Relaxed structures from a DFT study of an O vacancy near the interface of amorphous SiO2 on amorphous InGaZnO4 (model 2)

They can include metastable forms and reference structures, such as a clean host or a free molecule. Learned potentials proposed many of the starting structures, and made any amorphous part.

A periodic cell (Ga20In20O149Si35Zn20), relaxed in HSE06:
244
Lattice="11 0 0 0 11 0 0 0 26.7144" pbc="T T T"
O 6.906 1.399 0.121
In 8.29 5.696 0.053
In 10.957 9.025 0.071
O 3.484 9.066 0.104
Zn 8.956 1.129 0.221
O 7.175 3.893 0.524
Zn 10.647 3.503 0.633
O 6.664 6.875 0.72
Zn 5.839 0.097 0.944
O 6.786 9.44 0.904
O 9.705 10.536 0.986
Ga 2.508 10.518 1.114
Zn 2.657 7.574 1.228
O 9.733 7.836 1.329
Zn 2.282 2.561 1.742
O 3.95 6.255 1.699
O 4.196 0.007 1.802
O 9.446 2.375 1.758
O 1.42 9.166 1.806
O 0.931 4.064 2.032
O 9.004 5.318 2.055
O 1.6 0.841 2.167
Zn 10.693 6.52 2.31
In 8.477 9.221 2.266
Zn 10.523 0.733 2.432
In 7.86 3.426 2.59
In 5.714 6.638 2.592
O 1.473 6.824 2.93
O 3.477 3.338 2.963
In 2.836 5.261 3.189
O 6.583 2.012 3.393
O 7.443 7.631 3.449
Ga 4.538 10.255 3.483
Ga 1.595 8.584 3.627
O 8.911 10.788 3.552
O 6.737 5.063 3.661
O 3.495 8.755 3.688
In 0.055 3.615 3.847
Ga 8.47 5.975 3.805
O 6.341 10.193 3.752
Zn 4.78 2.401 4.002
O 0.12 1.637 4.214
Zn 1.887 0.819 4.281
Ga 7.344 0.657 4.42
O 9.12 4.051 4.377
O 4.442 6.261 4.398
O 10.057 6.693 4.381
O 3.849 0.622 4.507
O 0.883 10.003 4.618
O 1.531 4.648 5.063
Zn 6.878 8.684 5.105
Zn 10.079 0.11 5.151
Ga 5.716 5.144 5.354
Ga 3.695 7.719 5.41
O 1.768 7.781 5.523
O 4.539 3.66 5.559
O 8.597 1.32 5.651
O 5.005 9.012 5.897
Ga 2.751 3.595 6.098
In 0.233 6.358 6.068
O 2.295 1.801 6.23
O 6.652 6.71 6.169
O 8.275 9.53 6.152
O 6.17 0.941 6.276
In 8.96 3.233 6.372
In 4.313 0.055 6.516
O 7.004 4.209 6.46
Ga 1.066 9.489 6.462
O 10.987 10.985 6.939
O 3.969 6.676 6.972
O 9.519 5.332 7.061
O 2.685 9.878 7.223
Zn 7.865 0.345 7.305
Zn 6.172 2.637 7.323
O 10.828 3.027 7.306
Ga 0.861 1.522 7.408
Ga 7.725 5.789 7.38
Zn 5.532 7.775 7.449
O 10.848 8.309 7.431
Ga 9.029 8.806 7.622
O 2.798 4.078 7.851
O 1.038 6.061 8.104
O 8.091 2.248 8.161
Ga 2.952 5.909 8.266
Zn 10.841 4.551 8.493
O 8.198 7.388 8.463
O 4.338 0.638 8.581
O 8.415 10.11 8.828
Zn 3.347 2.539 8.925
O 5.522 8.976 8.863
O 1.6 1.593 9.095
O 5.418 2.989 9.053
O 7.282 5.182 9.116
In 3.539 9.66 9.107
Ga 0.66 7.771 9.2
O 2.587 7.678 9.408
O 4.185 5.657 9.66
Ga 8.661 2.676 9.835
Ga 5.691 4.605 9.891
Ga 8.744 6.156 9.925
O 0.576 9.54 9.981
Zn 9.903 10.523 10.023
O 9.615 4.348 10.152
O 9.981 1.474 10.315
O 10.379 7.025 10.278
In 7.03 8.862 10.291
In 5.236 1.22 10.435
Ga 0.741 1.951 10.64
O 3.709 2.549 10.94
Ga 3.681 6.947 10.956
O 3.515 10.543 10.983
O 7.409 2.125 11.129
O 7.967 7.086 11.339
O 1.148 3.577 11.435
O 5.347 7.761 11.356
O 6.153 10.588 11.448
O 8.785 9.701 11.555
O 5.963 4.728 11.681
In 1.61 9.962 11.743
Ga 2.945 3.843 11.912
Zn 10.677 4.722 11.984
O 0.921 0.901 12.132
O 2.721 8.163 12.094
O 3.054 5.65 12.189
In 7.867 0.44 12.361
In 9.701 7.919 12.41
In 4.478 9.435 12.485
Zn 6.845 3.379 12.672
O 10.906 6.327 12.94
In 6.61 6.477 12.862
Zn 1.713 6.853 13.215
O 0.344 9.086 13.336
O 6.41 1.689 13.557
O 7.941 4.715 13.645
O 10.204 3.512 13.661
O 3.492 3.607 13.672
In 0.382 1.843 13.841
O 2.595 10.277 13.776
O 9.249 0.606 13.907
O 5.324 8.156 13.906
O 8.174 7.618 14.001
In 4.432 5.55 14.288
Si 1.275 9.764 14.509
O 5.425 10.531 14.498
Si 9.046 4.108 14.652
Si 5.695 1.089 14.87
O 2.793 6.755 14.97
O 0.355 0.017 15.125
Si 3.2 2.885 15.083
O 1.681 2.503 15.231
Si 5.437 9.06 15.219
O 4.274 1.696 15.255
Si 9.716 10.868 15.268
O 8.339 2.902 15.473
Si 8.226 8.198 15.505
O 9.369 9.338 15.468
O 1.522 8.839 15.801
O 9.639 5.039 15.853
O 6.825 8.864 15.983
O 3.773 4.094 16.105
Si 2.807 7.905 16.11
O 6.654 1.083 16.166
O 4.168 8.804 16.156
O 9.249 0.701 16.561
Si 8.051 1.782 16.575
O 8.569 7.204 16.705
Si 9.062 5.761 17.189
O 2.69 7.378 17.616
O 3.089 2.386 17.749
Si 4.049 3.696 17.671
O 7.781 4.978 17.808
O 5.617 3.453 17.943
O 7.968 2.38 18.061
O 10.177 5.962 18.336
O 0.72 0.884 18.381
Si 7.125 3.68 18.514
O 3.602 4.853 18.676
Si 1.972 1.875 18.803
Si 2.516 7.865 19.139
O 9.848 9.846 19.242
O 1.284 3.214 19.38
O 2.909 9.412 19.386
Si 10.834 0.126 19.541
O 1 7.505 19.524
Si 10.742 6.53 19.744
O 2.912 1.052 19.838
O 7.189 3.782 20.115
O 3.486 7.027 20.101
Si 3.751 5.453 20.177
O 9.91 1.194 20.356
Si 2.548 10.594 20.436
O 9.678 7.498 20.494
O 0.137 5.228 20.637
Si 9.282 9.06 20.592
O 0.952 10.57 20.58
Si 1.224 4.033 20.768
O 5.22 5.311 20.754
O 7.691 9.116 20.94
O 2.667 4.691 21.095
Si 6.408 4.436 21.373
Si 9.372 0.639 21.792
O 9.819 10.039 21.82
O 7.754 0.575 21.903
O 0.961 2.9 21.879
O 3.207 10.476 21.875
O 7.351 5.405 22.213
Si 7.239 10.043 22.219
O 5.743 3.266 22.258
O 5.652 9.892 22.31
O 9.992 1.551 22.962
Si 4.367 10.592 22.971
Si 0.413 2.277 23.246
O 4.796 1.091 23.368
O 9.595 4.985 23.422
O 8.744 7.382 23.352
Si 8.22 5.85 23.5
Si 5.215 2.618 23.616
O 7.85 9.734 23.695
O 1.327 1.21 24.063
O 3.866 3.338 24.198
O 0.418 3.476 24.307
O 0.907 5.995 24.303
O 3.832 9.861 24.294
Si 8.837 8.633 24.375
Si 10.735 4.902 24.535
O 6.378 2.794 24.741
O 3.199 7.319 24.804
O 10.278 9.108 24.844
O 7.483 5.595 24.881
Si 3.965 8.65 25.344
Si 2.03 6.367 25.405
O 5.551 8.34 25.448
Si 1.153 1.264 25.687
Si 3.403 3.51 25.731
O 8.12 8.145 25.773
O 2.72 4.954 25.934
O 10.167 4.926 26.071
O 10.734 1.819 26.215
O 2.319 2.363 26.279
O 1.49 10.807 26.281
Si 6.298 2.859 26.363
Si 6.708 8.225 26.538
O 1.286 7.149 26.6
O 4.702 3.148 26.669

A periodic cell (Ga40In40O299Si70Zn40, charge +2), relaxed in HSE06:
489
Lattice="11 11 0 -11 11 0 0 0 26.7144" pbc="T T T"
In -2.685 5.715 0.043
In -2.679 16.678 0.027
In -0.015 9.044 0.059
O -7.503 9.092 0.082
O 3.524 9.062 0.123
O -4.073 12.409 0.117
O 6.933 12.42 0.13
In -0.023 20.041 0.05
Zn -2.016 12.148 0.201
Zn 8.981 12.156 0.21
O -3.8 3.916 0.542
O -3.799 14.9 0.527
Zn -0.322 3.523 0.626
Zn -0.311 14.51 0.617
O -4.32 6.887 0.717
O 6.73 6.87 0.74
O -4.196 9.45 0.905
O 6.803 9.436 0.899
Zn -5.154 11.1 0.906
Zn 5.852 11.09 0.884
O -1.266 10.557 0.976
O 9.726 10.556 0.969
Ga -8.472 10.535 1.099
Ga 2.536 10.533 1.093
Zn 2.679 7.577 1.221
Zn 2.677 18.598 1.214
O -1.227 7.86 1.334
O -1.221 18.865 1.34
Zn 2.315 2.597 1.727
O 3.983 6.278 1.726
O -1.522 13.395 1.75
Zn 2.317 13.592 1.725
O 3.97 17.294 1.717
O -1.517 2.398 1.765
O 1.46 9.183 1.804
O -6.786 11.026 1.795
O 4.224 11.033 1.78
O 1.462 20.182 1.818
O 0.959 4.096 2.031
O 0.958 15.089 2.03
O -1.968 5.35 2.056
O -9.386 11.872 2.145
O 1.625 11.868 2.144
O -1.962 16.338 2.057
In -2.492 9.243 2.248
Zn -0.27 6.535 2.301
In 8.51 9.243 2.251
Zn -0.271 17.534 2.301
Zn -0.455 0.758 2.417
Zn -0.447 11.761 2.41
In -3.105 3.458 2.589
In -5.26 6.674 2.594
In 5.751 6.671 2.597
In -3.104 14.453 2.586
O 1.5 6.843 2.95
O -7.526 14.355 3.005
O 3.483 14.365 2.986
O 1.492 17.842 2.957
In 2.868 5.291 3.215
In 2.864 16.294 3.202
O -4.4 13.055 3.395
O 6.611 13.054 3.404
O -3.537 7.669 3.452
O 7.473 7.664 3.455
Ga -6.45 10.294 3.481
Ga 4.561 10.294 3.459
O -2.069 10.825 3.529
O 8.946 10.82 3.537
Ga 1.634 8.607 3.62
Ga 1.633 19.601 3.637
O -4.235 5.099 3.663
O -7.471 8.788 3.735
O 3.53 8.794 3.731
O -4.235 16.097 3.668
In 0.09 3.635 3.841
Ga -2.504 6.016 3.799
O -4.655 10.228 3.78
O 6.356 10.222 3.772
In 0.086 14.641 3.844
Ga -2.496 17.006 3.801
Zn -6.197 13.434 4.025
Zn 4.807 13.441 4.006
O 0.175 1.662 4.247
Zn -9.087 11.822 4.211
Zn 1.909 11.832 4.227
O 0.159 12.663 4.229
O -1.842 4.073 4.379
O 4.455 6.297 4.439
O -0.922 6.724 4.398
Ga -3.622 11.687 4.377
Ga 7.385 11.684 4.387
O -1.847 15.068 4.392
O 4.459 17.291 4.424
O -0.92 17.71 4.414
O -7.156 11.658 4.501
O 3.856 11.66 4.483
O 0.908 10.023 4.601
O 0.917 21.025 4.63
O 1.55 4.667 5.104
Zn -4.134 8.716 5.107
Zn 6.887 8.713 5.105
Zn -0.913 11.144 5.134
Zn 10.116 11.133 5.148
O 1.547 15.67 5.106
Ga -5.254 16.18 5.347
Ga 5.746 16.171 5.345
Ga -7.276 7.745 5.455
O 1.79 7.806 5.545
Ga 3.719 7.756 5.455
O -2.41 12.348 5.645
O 8.621 12.341 5.642
O -6.429 14.696 5.598
O 4.574 14.689 5.587
O 1.798 18.808 5.553
O -5.978 9.042 5.982
O 5.03 9.05 5.967
Ga 2.784 3.64 6.146
In 0.265 6.374 6.069
O -2.716 9.565 6.124
O 8.301 9.578 6.127
Ga 2.788 14.649 6.141
In 0.269 17.362 6.088
O -4.34 6.724 6.175
O 6.657 6.759 6.171
O -4.872 12.003 6.314
O 6.172 11.987 6.285
O -8.596 12.826 6.345
O 2.367 12.841 6.292
In -2 3.248 6.363
O -3.954 4.228 6.448
Ga 1.078 9.512 6.44
In -2.013 14.258 6.386
In -6.738 11.141 6.535
In 4.301 11.115 6.488
O -3.966 15.259 6.458
Ga 1.112 20.508 6.47
O -0.008 11.004 6.911
O -10.981 11.004 6.958
O 3.968 17.697 7.03
O -1.449 5.335 7.082
O 3.967 6.737 7.056
O -1.461 16.35 7.13
O 2.687 9.919 7.223
O -0.134 3.036 7.313
O -8.298 9.908 7.296
Zn -3.178 11.378 7.272
Zn 7.861 11.389 7.268
Zn -4.855 13.716 7.316
Zn 6.179 13.686 7.304
Ga 0.903 1.534 7.425
Ga -3.261 5.787 7.369
O -0.131 8.352 7.449
Ga 0.881 12.525 7.39
O -0.156 14.035 7.363
Ga -3.269 16.823 7.362
O -0.115 19.336 7.436
Zn -5.442 7.767 7.478
Zn 5.563 7.805 7.482
Ga -1.959 8.827 7.577
Ga -1.92 19.85 7.572
O 2.813 4.147 7.903
O 2.849 15.124 7.909
O -2.954 13.292 8.14
O 1.077 17.099 8.149
O 1.051 6.122 8.159
O 8.111 13.278 8.17
Ga 2.955 5.97 8.346
O -2.766 7.386 8.405
Ga 2.995 16.957 8.367
O -2.777 18.452 8.416
Zn -0.112 4.569 8.473
O 4.388 11.638 8.574
O -6.624 11.65 8.641
Zn -0.082 15.555 8.558
O -2.609 10.119 8.785
O 8.433 10.156 8.791
Zn 3.322 13.505 8.883
Zn -7.649 13.575 8.938
O 5.454 8.832 9.038
O 1.613 1.639 9.135
O -3.719 5.182 9.139
O -5.537 8.724 9.069
In 3.523 9.709 9.099
O 1.609 12.501 9.088
O 5.465 14.028 9.059
O -5.601 14.111 9.07
O -3.815 16.323 9.129
Ga 0.658 7.835 9.213
In -7.401 9.679 9.168
Ga 0.694 18.795 9.197
O 2.58 7.748 9.516
O 2.602 18.701 9.542
Ga -2.334 2.737 9.834
Ga -2.398 13.723 9.81
O 4.223 16.736 9.806
Ga -2.243 17.211 9.841
O 4.096 5.697 9.852
Ga -2.235 6.184 9.861
Zn 9.954 10.616 9.941
O 0.552 9.597 10.032
Zn -1.133 10.567 9.986
Ga 5.693 15.619 9.953
Ga -5.336 15.7 9.966
O 0.568 20.561 9.987
O -1.491 15.408 10.135
O -1.352 4.389 10.162
In 7.128 8.976 10.207
O -1.079 12.506 10.239
O -1.013 1.541 10.326
O -0.638 7.097 10.28
In -3.904 8.945 10.274
O -0.619 18.078 10.261
In -5.693 12.335 10.419
In 5.277 12.294 10.387
Ga 0.658 12.998 10.546
Ga 0.756 1.994 10.671
O 3.726 13.604 10.866
O 3.481 10.638 10.965
O -7.274 13.609 10.963
O 1.046 14.769 10.972
Ga 3.668 7.057 11.088
O -7.476 10.493 11.068
O -3.652 13.23 11.106
Ga 3.711 18.012 11.135
O -3.102 7.101 11.223
O 7.42 13.17 11.171
O -3.037 18.202 11.216
O -4.827 10.634 11.25
O 6.169 10.624 11.374
O -2.217 9.714 11.509
O 8.826 9.771 11.484
O 1.185 3.579 11.577
O 5.324 7.827 11.721
In -9.38 9.972 11.726
In 1.575 10.139 11.75
Ga 2.76 14.835 11.717
O 5.911 15.675 11.793
O -5.09 15.868 11.821
Ga 2.996 3.907 11.936
O -5.705 7.799 11.889
Zn -0.416 15.698 11.922
Zn -0.354 4.706 12.002
O 0.881 0.886 12.121
O 0.915 12.103 12.127
O 2.744 8.29 12.206
In -1.338 7.948 12.292
In -3.282 11.432 12.346
In 7.89 11.447 12.325
O 3.012 16.61 12.258
In -1.274 18.999 12.272
O 2.689 19.165 12.269
O 3.017 5.734 12.378
In 4.464 9.618 12.453
In -6.576 9.564 12.747
Zn -4.175 14.409 12.709
In -4.314 6.378 12.793
Zn 6.791 14.267 12.757
In -4.212 17.533 12.781
O -0.19 6.334 12.91
O -0.255 17.318 12.889
Zn 1.479 7.141 13.235
Zn 1.488 17.944 13.191
O 0.34 20.093 13.338
O 0.388 9.026 13.356
O 6.251 12.459 13.543
O -4.716 12.742 13.452
O 2.655 14.354 13.492
O -0.92 3.414 13.624
O -0.733 14.493 13.641
O -7.156 14.679 13.636
O -3.039 15.775 13.647
O -3.167 4.651 13.736
In 0.418 1.871 13.815
O -8.435 10.372 13.794
O 2.509 10.465 13.764
O -2.803 7.52 13.865
O -2.025 11.61 13.854
O 9.191 11.566 13.91
In 0.899 13.149 13.896
O -2.845 18.751 13.91
O -5.365 10.374 14.152
In 3.923 5.67 14.324
In 3.517 16.036 14.284
O -5.699 6.18 14.43
O 5.367 7.223 14.41
O 5.384 10.101 14.39
Si -9.739 9.808 14.502
Si 1.202 9.901 14.5
Si -1.918 15.068 14.625
Si -2.016 4.01 14.685
Si -5.31 11.88 14.697
O 0.186 11.097 14.942
Si 5.627 11.771 14.862
O 1.821 2.697 14.985
Si -7.611 13.84 14.982
O 2.457 6.849 15.091
Si -1.446 10.914 15.146
O -10.659 11.064 15.107
O -6.747 12.515 15.139
O 2.213 17.449 15.072
Si 5.423 8.635 15.28
Si 9.7 10.867 15.263
O 4.229 12.41 15.313
Si -2.782 8.037 15.397
O -1.932 9.401 15.382
O -2.763 13.922 15.395
O -2.821 2.839 15.48
Si -2.732 19.174 15.472
O -1.614 20.329 15.503
Si -5.648 7.171 15.743
O -6.918 8.168 15.65
O 1.679 13.369 15.72
O -1.243 4.853 15.845
O -4.347 8.082 15.841
O 1.504 19.858 15.771
O 1.493 9.094 15.863
O -1.283 15.931 15.855
O 3.95 4.097 16.005
O 6.831 8.75 16
O -4.375 11.989 16.019
O 6.658 11.815 16.104
Si 2.577 18.697 16.057
Si 2.616 8.01 16.227
O 4.111 8.666 16.171
Si 3.189 13.34 16.154
O 3.911 14.901 16.156
O -2.113 7.129 16.538
O -1.781 11.731 16.489
Si -3.026 12.751 16.472
O 9.248 11.697 16.556
Si 7.969 12.679 16.572
O -2.382 18.095 16.574
O -5.844 6.124 16.963
Si -1.634 5.735 17.165
Si -1.873 16.692 17.163
Si 4.666 15.667 17.444
O -7.929 13.45 17.612
Si -6.917 14.724 17.623
O 2.6 18.395 17.619
O 2.454 7.517 17.72
O 3.168 12.911 17.693
O -3.153 15.933 17.81
O 5.9 14.765 17.872
O -2.794 4.948 17.967
O -3.106 13.317 17.973
O -5.379 14.476 17.977
O 7.917 13.278 18.057
O -0.477 6.071 18.243
O 0.745 0.886 18.3
O -0.767 16.997 18.289
O 0.751 11.765 18.439
Si -3.843 14.639 18.507
Si -3.636 3.712 18.562
O 3.588 4.92 18.554
Si -8.992 12.87 18.709
O 3.644 15.799 18.654
Si 2.012 12.759 18.812
Si 2.528 18.847 19.169
O -1.091 20.825 19.209
O 1.337 3.187 19.342
Si 2.535 7.922 19.284
O -1.107 9.752 19.272
O 1.385 14.177 19.265
O -8.045 9.383 19.396
Si -0.127 0.131 19.485
O 2.942 9.458 19.513
Si -0.151 11.047 19.594
O 1.031 18.487 19.607
O -8 12.03 19.674
Si -0.236 17.505 19.738
Si -0.17 6.513 19.787
O 1.108 7.49 19.87
O 3.664 7.054 20.017
O 2.891 12.086 19.995
Si 3.809 5.464 20.081
O -3.73 14.716 20.108
O 3.541 17.988 20.064
O -3.677 3.761 20.161
Si 3.785 16.408 20.161
O -1.061 1.193 20.293
O -1.112 12.122 20.349
Si -8.392 10.624 20.381
O -1.345 7.413 20.452
O -9.986 10.631 20.523
O -1.312 18.477 20.47
O 0.117 5.141 20.615
Si -1.721 8.982 20.607
Si 2.542 10.624 20.575
O -5.729 16.205 20.624
O 0.149 16.153 20.557
Si -1.674 20.053 20.567
Si 1.272 4.011 20.729
O 0.947 10.549 20.689
Si 1.254 14.966 20.677
O 5.269 16.245 20.695
O -3.314 9.052 20.944
O 7.736 9.131 20.917
O 2.689 4.751 20.991
O 2.677 15.655 21.047
Si -4.55 15.388 21.339
Si 6.469 15.426 21.373
Si 9.428 11.642 21.745
O -1.203 9.974 21.837
O 9.881 10.043 21.777
O -7.754 10.59 21.833
Si -1.633 11.584 21.796
O 0.957 13.839 21.788
O 1.087 2.882 21.858
O -3.251 11.53 21.899
O 7.812 11.585 21.875
O 3.207 10.485 22.004
O -3.646 5.447 22.214
Si -3.766 9.999 22.213
Si 7.28 10.061 22.196
O -5.232 14.244 22.243
O -3.655 16.397 22.189
O -5.355 9.861 22.289
O 5.689 9.929 22.289
O 5.807 14.265 22.264
O -0.935 1.562 22.897
O -0.991 12.508 22.944
Si -6.613 10.602 22.956
Si 4.432 10.615 23.02
Si 0.48 2.281 23.215
Si 0.429 13.255 23.188
O -2.265 18.39 23.327
O -1.398 4.976 23.413
O -2.204 7.385 23.358
O -6.138 12.073 23.406
O 4.867 12.111 23.411
O -1.395 16.003 23.391
Si -2.759 5.863 23.498
Si -2.779 16.854 23.473
Si -5.745 13.613 23.616
Si 5.271 13.644 23.631
O -3.171 9.707 23.7
O 7.888 9.749 23.674
O 1.353 12.217 24.035
O -9.632 12.219 24.063
O -7.185 9.844 24.249
O -7.103 14.33 24.186
O 3.915 14.367 24.193
O 0.434 14.479 24.223
O 0.455 3.489 24.267
O 0.914 6.01 24.297
O 0.924 16.997 24.298
Si -2.146 8.642 24.377
O 3.946 9.894 24.365
Si -2.141 19.635 24.355
Si -0.249 4.902 24.517
Si -0.249 15.897 24.495
O -4.588 13.819 24.74
O 3.198 7.351 24.791
O -0.715 9.145 24.845
O 6.425 13.838 24.759
O 3.219 18.316 24.809
O -0.693 20.095 24.821
O -3.499 5.616 24.88
O -3.503 16.599 24.863
Si -7.024 8.659 25.324
Si 2.042 6.381 25.392
O -5.433 8.369 25.443
Si 4.006 8.641 25.363
Si 2.043 17.369 25.404
O 5.576 8.268 25.468
Si 1.174 1.283 25.682
Si 3.43 3.523 25.716
Si 1.182 12.274 25.659
Si 3.433 14.524 25.722
O -2.856 8.146 25.78
O 8.154 8.154 25.765
O 2.751 4.971 25.911
O 2.734 15.958 25.938
O -0.812 15.904 26.037
O -0.813 4.924 26.055
O -0.245 1.846 26.203
O -0.234 12.835 26.194
O 2.341 2.383 26.278
O -9.505 10.824 26.281
O 1.52 10.818 26.262
O 2.348 13.372 26.258
Si -4.678 13.871 26.36
Si 6.324 13.884 26.376
Si -4.276 8.236 26.532
Si 6.748 8.209 26.541
O 1.306 7.153 26.602
O 1.302 18.156 26.602
O -6.275 14.164 26.664
O 4.725 14.163 26.674
